Relaxed surfaces of Zn3Fe (P63/mmc)

Miller indices refer to the conventional cell with roughly a = 5.3 Å, c = 4.3 Å. A slab's termination, or an adsorbate's site, needn't be the most stable one. Unless it was free, the lattice is the bulk crystal's, which may come from another functional.

A (10-10) slab (12 Fe and 36 Zn atoms), relaxed in r2SCAN:
48
Lattice="5.2942 0 0 0 8.6909 0 0 0 26.3406" pbc="T T F"
Zn 1.359 3.193 7.119
Zn 3.935 3.193 7.119
Zn 1.359 7.539 7.119
Zn 3.935 7.539 7.119
Zn 0 1.025 7.557
Zn 0 5.37 7.557
Fe 2.647 1.037 7.878
Fe 2.647 5.382 7.878
Fe 0 3.226 9.343
Fe 0 7.571 9.343
Zn 2.647 3.224 9.378
Zn 2.647 7.569 9.378
Zn 1.267 1.046 10.071
Zn 4.028 1.046 10.071
Zn 1.267 5.392 10.071
Zn 4.028 5.392 10.071
Zn 1.295 3.254 11.666
Zn 3.999 3.254 11.666
Zn 1.295 7.599 11.666
Zn 3.999 7.599 11.666
Fe 0 1.085 12.417
Zn 2.647 1.075 12.404
Fe 0 5.43 12.417
Zn 2.647 5.42 12.404
Zn 0 3.271 13.936
Fe 2.647 3.261 13.924
Zn 0 7.616 13.936
Fe 2.647 7.606 13.924
Zn 1.352 1.092 14.674
Zn 3.942 1.092 14.674
Zn 1.352 5.437 14.674
Zn 3.942 5.437 14.674
Zn 1.38 3.299 16.27
Zn 3.914 3.299 16.27
Zn 1.38 7.644 16.27
Zn 3.914 7.644 16.27
Zn 0 1.122 16.962
Fe 2.647 1.12 16.997
Zn 0 5.467 16.962
Fe 2.647 5.465 16.997
Fe 0 3.309 18.462
Fe 0 7.654 18.462
Zn 2.647 3.321 18.784
Zn 2.647 7.666 18.784
Zn 1.288 1.152 19.222
Zn 4.007 1.152 19.222
Zn 1.288 5.497 19.222
Zn 4.007 5.497 19.222

A (0001) slab (8 Fe and 24 Zn atoms), relaxed in r2SCAN:
32
Lattice="5.2942 0 0 -2.6471 4.5849 0 0 0 29.3634" pbc="T T F"
Zn 1.314 0.758 6.944
Zn 3.981 0.758 6.944
Zn 2.647 3.068 6.944
Fe 0 3.057 7.127
Zn 0 1.53 9.24
Fe 2.647 1.528 9.189
Zn -1.322 3.82 9.24
Zn 1.322 3.82 9.24
Zn 1.347 0.778 11.409
Zn 3.947 0.778 11.409
Zn 2.647 3.03 11.409
Fe 0 3.057 11.403
Fe 2.647 1.528 13.597
Zn 0 1.552 13.597
Zn -1.303 3.809 13.597
Zn 1.303 3.809 13.597
Zn 1.344 0.776 15.767
Zn 3.95 0.776 15.767
Zn 2.647 3.033 15.767
Fe 0 3.057 15.766
Fe 2.647 1.528 17.961
Zn 0 1.555 17.954
Zn -1.3 3.807 17.954
Zn 1.3 3.807 17.954
Zn 1.325 0.765 20.123
Zn 3.969 0.765 20.123
Zn 2.647 3.055 20.123
Fe 0 3.057 20.174
Fe 2.647 1.528 22.235
Zn 0 1.517 22.419
Zn -1.333 3.826 22.419
Zn 1.333 3.826 22.419

A (11-20) slab (16 Fe and 48 Zn atoms), relaxed in r2SCAN:
64
Lattice="8.6909 0 0 0 9.1699 0 0 0 24.6836" pbc="T T F"
Zn 1.087 3.892 7.175
Zn 5.432 3.892 7.175
Zn 3.259 5.278 7.175
Zn 7.604 5.278 7.175
Zn 1.106 1.649 8.339
Zn 5.452 1.649 8.339
Zn 3.239 7.521 8.339
Zn 7.585 7.521 8.339
Fe 3.268 3.099 8.472
Fe 7.613 3.099 8.472
Fe 1.078 6.071 8.472
Fe 5.423 6.071 8.472
Zn 3.265 0.743 9.473
Zn 7.611 0.743 9.473
Zn 1.08 8.427 9.473
Zn 5.426 8.427 9.473
Zn 1.087 3.816 9.802
Zn 5.432 3.816 9.802
Zn 3.259 5.354 9.802
Zn 7.604 5.354 9.802
Fe 1.088 1.499 10.954
Fe 5.433 1.499 10.954
Fe 3.258 7.671 10.954
Fe 7.603 7.671 10.954
Zn 3.27 2.993 11.09
Zn 7.616 2.993 11.09
Zn 1.075 6.177 11.09
Zn 5.421 6.177 11.09
Zn 3.265 0.753 12.229
Zn 7.611 0.753 12.229
Zn 1.08 8.417 12.229
Zn 5.426 8.417 12.229
Zn 1.08 3.832 12.455
Zn 5.426 3.832 12.455
Zn 3.265 5.337 12.455
Zn 7.611 5.337 12.455
Zn 1.075 1.592 13.594
Zn 5.421 1.592 13.594
Zn 3.27 7.578 13.594
Zn 7.616 7.578 13.594
Fe 3.258 3.086 13.73
Fe 7.603 3.086 13.73
Fe 1.088 6.084 13.73
Fe 5.433 6.084 13.73
Zn 3.259 0.769 14.881
Zn 7.604 0.769 14.881
Zn 1.087 8.401 14.881
Zn 5.432 8.401 14.881
Zn 1.08 3.842 15.21
Zn 5.426 3.842 15.21
Zn 3.265 5.328 15.21
Zn 7.611 5.328 15.21
Fe 1.078 1.486 16.212
Fe 5.423 1.486 16.212
Fe 3.268 7.684 16.212
Fe 7.613 7.684 16.212
Zn 3.239 2.936 16.345
Zn 7.585 2.936 16.345
Zn 1.106 6.234 16.345
Zn 5.452 6.234 16.345
Zn 3.259 0.693 17.509
Zn 7.604 0.693 17.509
Zn 1.087 8.477 17.509
Zn 5.432 8.477 17.509

A (21-30) slab (24 Fe and 72 Zn atoms), relaxed in r2SCAN:
96
Lattice="8.6909 0 0 0 14.0072 0 0 0 25.6538" pbc="T T F"
Zn 3.268 10.044 7.235
Zn 7.614 10.044 7.235
Zn 1.096 8.675 7.474
Zn 5.441 8.675 7.474
Zn 3.254 12.463 8.013
Zn 7.599 12.463 8.013
Fe 1.092 11.062 8.368
Fe 5.438 11.062 8.368
Zn 3.248 0.975 8.843
Zn 7.593 0.975 8.843
Fe 3.272 8.104 8.887
Fe 7.617 8.104 8.887
Zn 1.079 13.59 8.86
Zn 5.425 13.59 8.86
Zn 1.11 6.657 8.998
Zn 5.455 6.657 8.998
Zn 3.243 3.366 9.588
Zn 7.588 3.366 9.588
Zn 3.268 10.554 9.797
Zn 7.613 10.554 9.797
Fe 1.071 1.926 9.972
Fe 5.416 1.926 9.972
Zn 1.091 9.05 10.068
Zn 5.437 9.05 10.068
Zn 3.267 5.941 10.27
Zn 7.613 5.941 10.27
Zn 1.082 4.47 10.51
Zn 5.427 4.47 10.51
Fe 3.258 13.017 10.56
Fe 7.603 13.017 10.56
Zn 1.08 11.594 10.91
Zn 5.426 11.594 10.91
Zn 3.263 1.476 11.417
Zn 7.608 1.476 11.417
Zn 3.27 8.472 11.487
Zn 7.616 8.472 11.487
Fe 1.088 6.963 11.584
Fe 5.433 6.963 11.584
Zn 1.081 13.976 11.644
Zn 5.426 13.976 11.644
Fe 3.253 4.005 12.113
Fe 7.598 4.005 12.113
Zn 3.272 11.034 12.422
Zn 7.618 11.034 12.422
Zn 1.074 2.566 12.492
Zn 5.42 2.566 12.492
Zn 1.082 9.549 12.678
Zn 5.428 9.549 12.678
Zn 3.263 6.459 12.976
Zn 7.609 6.459 12.976
Zn 1.073 4.975 13.232
Zn 5.419 4.975 13.232
Zn 3.271 13.442 13.162
Zn 7.617 13.442 13.162
Fe 1.093 12.004 13.541
Fe 5.438 12.004 13.541
Zn 3.265 2.032 14.009
Zn 7.61 2.032 14.009
Fe 3.258 9.045 14.069
Fe 7.603 9.045 14.069
Zn 1.083 0.525 14.237
Zn 5.428 0.525 14.237
Zn 1.075 7.536 14.167
Zn 5.421 7.536 14.167
Zn 3.265 4.414 14.744
Zn 7.611 4.414 14.744
Fe 1.087 2.991 15.094
Fe 5.433 2.991 15.094
Zn 3.264 11.539 15.144
Zn 7.609 11.539 15.144
Zn 1.078 10.067 15.384
Zn 5.424 10.067 15.384
Zn 3.254 6.958 15.586
Zn 7.6 6.958 15.586
Fe 3.274 0.075 15.682
Fe 7.62 0.075 15.682
Zn 1.078 5.454 15.857
Zn 5.423 5.454 15.857
Zn 1.103 12.642 16.065
Zn 5.448 12.642 16.065
Zn 3.236 9.351 16.656
Zn 7.581 9.351 16.656
Zn 1.097 1.026 16.811
Zn 5.443 1.026 16.811
Zn 3.266 2.418 16.793
Zn 7.612 2.418 16.793
Fe 1.074 7.905 16.766
Fe 5.419 7.905 16.766
Fe 3.253 4.947 17.286
Fe 7.599 4.947 17.286
Zn 1.092 3.545 17.641
Zn 5.437 3.545 17.641
Zn 3.25 7.333 18.18
Zn 7.595 7.333 18.18
Zn 1.077 5.964 18.419
Zn 5.423 5.964 18.419
